Relaxed structures: P4/mmm K2PtCl4(100) on R3m Sb2TeSe2(0001)

2 cells of K2PtCl4(100) on 4 of Sb2TeSe2(0001), with [010] along [10-10]; the film is strained by +2.2% and +1.6% in the plane and −0.7% along its normal. The learned potential PET-MAD placed the film on the substrate, for up to three pairs of terminations. DFT then relaxed up to 6 Å on each side of the interface, with the rest of the substrate held and the rest of the film rigid, and the same atoms of each slab alone.

The interface (24 Cl, 12 K, 6 Pt, 24 Sb, 24 Se and 12 Te atoms), relaxed in r2SCAN+rVV10:
102
Lattice="0 7.1247 0 -8.227 0 0 0 0 64" pbc="T T F"
Se -8.222 2.375 7.597
Se -4.108 2.375 7.597
Se -6.165 5.937 7.597
Se -2.052 5.937 7.597
Sb -8.225 -0.001 9.092
Sb -4.111 -0.001 9.092
Sb -6.168 3.562 9.092
Sb -2.054 3.562 9.092
Se -6.165 1.19 10.923
Se -2.051 1.19 10.923
Se -8.221 4.752 10.923
Se -4.108 4.752 10.923
Sb -4.114 2.375 12.772
Sb 0 2.375 12.772
Sb -6.17 5.937 12.772
Sb -2.057 5.937 12.772
Te -4.114 0 14.541
Te 0 0 14.541
Te -6.17 3.562 14.541
Te -2.057 3.562 14.541
Se -6.17 1.188 17.529
Se -2.057 1.188 17.529
Se -4.114 4.75 17.529
Se 0 4.75 17.529
Sb -4.114 2.375 19.036
Sb 0 2.375 19.036
Sb -6.17 5.937 19.036
Sb -2.057 5.937 19.036
Se -4.114 0 20.843
Se 0 0 20.843
Se -6.17 3.562 20.843
Se -2.057 3.562 20.843
Sb -6.17 1.188 22.69
Sb -2.057 1.188 22.69
Sb -4.114 4.75 22.69
Sb 0 4.75 22.69
Te -4.114 2.375 24.46
Te 0 2.375 24.46
Te -6.17 5.937 24.46
Te -2.057 5.937 24.46
Se -4.114 0 27.448
Se 0 0 27.448
Se -6.17 3.562 27.448
Se -2.057 3.562 27.448
Sb -6.17 1.188 28.955
Sb -2.057 1.188 28.955
Sb -4.114 4.75 28.955
Sb 0 4.75 28.955
Se -4.112 2.373 30.78
Se -0.004 2.372 30.78
Se -6.171 5.94 30.803
Se -2.058 5.931 30.801
Sb -6.174 3.515 32.555
Sb -2.059 3.579 32.614
Sb -8.22 0.01 32.658
Sb -4.125 0.013 32.655
Te -4.167 4.745 34.35
Te -6.172 1.193 34.434
Te -2.059 1.187 34.437
Te -8.18 4.743 34.355
K -2.077 4.195 37.033
Cl -4.319 2.564 38.047
Cl -8.072 2.558 38.051
Cl -8.103 5.918 38.068
Cl -4.282 5.923 38.065
K -2.083 0.671 39.637
K -6.195 0.663 39.736
Pt -8.152 4.231 39.661
Pt -4.239 4.235 39.658
Cl -4.146 2.584 41.279
Cl -0.025 2.58 41.282
Cl -4.133 5.873 41.291
Cl -0.033 5.87 41.292
K -6.199 4.223 43.106
K -2.086 4.223 43.106
Cl -4.143 2.57 44.944
Cl -0.029 2.57 44.944
Cl -4.143 5.876 44.944
Cl -0.029 5.876 44.944
K -6.199 0.66 46.567
K -2.086 0.66 46.567
Pt -4.143 4.223 46.567
Pt -0.029 4.223 46.567
Cl -4.143 2.57 48.19
Cl -0.029 2.57 48.19
Cl -4.143 5.876 48.19
Cl -0.029 5.876 48.19
K -6.199 4.223 50.028
K -2.086 4.223 50.028
Cl -4.131 2.57 51.832
Cl -0.043 2.571 51.833
Cl -4.129 5.877 51.834
Cl -0.041 5.881 51.829
K -6.203 0.664 53.396
K -2.087 0.664 53.472
Pt -4.12 4.224 53.461
Pt -0.049 4.228 53.46
Cl -4.125 2.547 55.073
Cl -0.066 2.556 55.075
Cl -4.114 5.899 55.074
Cl -0.059 5.902 55.074
K -6.202 4.226 56.439

The strained slab of P4/mmm K2PtCl4(100) alone (24 Cl, 12 K and 6 Pt atoms), relaxed in r2SCAN+rVV10:
42
Lattice="0 7.1247 0 -8.227 0 0 0 0 33.6" pbc="T T F"
K -2.095 4.231 6.973
Cl -8.219 2.557 8.286
Cl -4.2 2.558 8.286
Cl -8.218 5.902 8.287
Cl -4.199 5.904 8.287
K -6.208 0.668 9.903
K -2.095 0.668 9.946
Pt -4.179 4.231 9.893
Pt -0.011 4.229 9.893
Cl -4.156 2.584 11.52
Cl -0.031 2.583 11.521
Cl -4.155 5.876 11.521
Cl -0.03 5.875 11.521
K -6.206 4.228 13.339
K -2.093 4.228 13.339
Cl -4.15 2.575 15.177
Cl -0.036 2.575 15.177
Cl -4.15 5.881 15.177
Cl -0.036 5.881 15.177
K -6.206 0.665 16.8
K -2.093 0.665 16.8
Pt -4.15 4.228 16.8
Pt -0.036 4.228 16.8
Cl -4.15 2.575 18.423
Cl -0.036 2.575 18.423
Cl -4.15 5.881 18.423
Cl -0.036 5.881 18.423
K -6.206 4.228 20.261
K -2.093 4.228 20.261
Cl -4.138 2.575 22.065
Cl -0.05 2.575 22.067
Cl -4.136 5.882 22.067
Cl -0.048 5.886 22.062
K -6.21 0.669 23.629
K -2.094 0.669 23.705
Pt -4.127 4.229 23.694
Pt -0.055 4.233 23.693
Cl -4.132 2.552 25.306
Cl -0.073 2.561 25.308
Cl -4.121 5.904 25.307
Cl -0.066 5.907 25.307
K -6.209 4.231 26.672
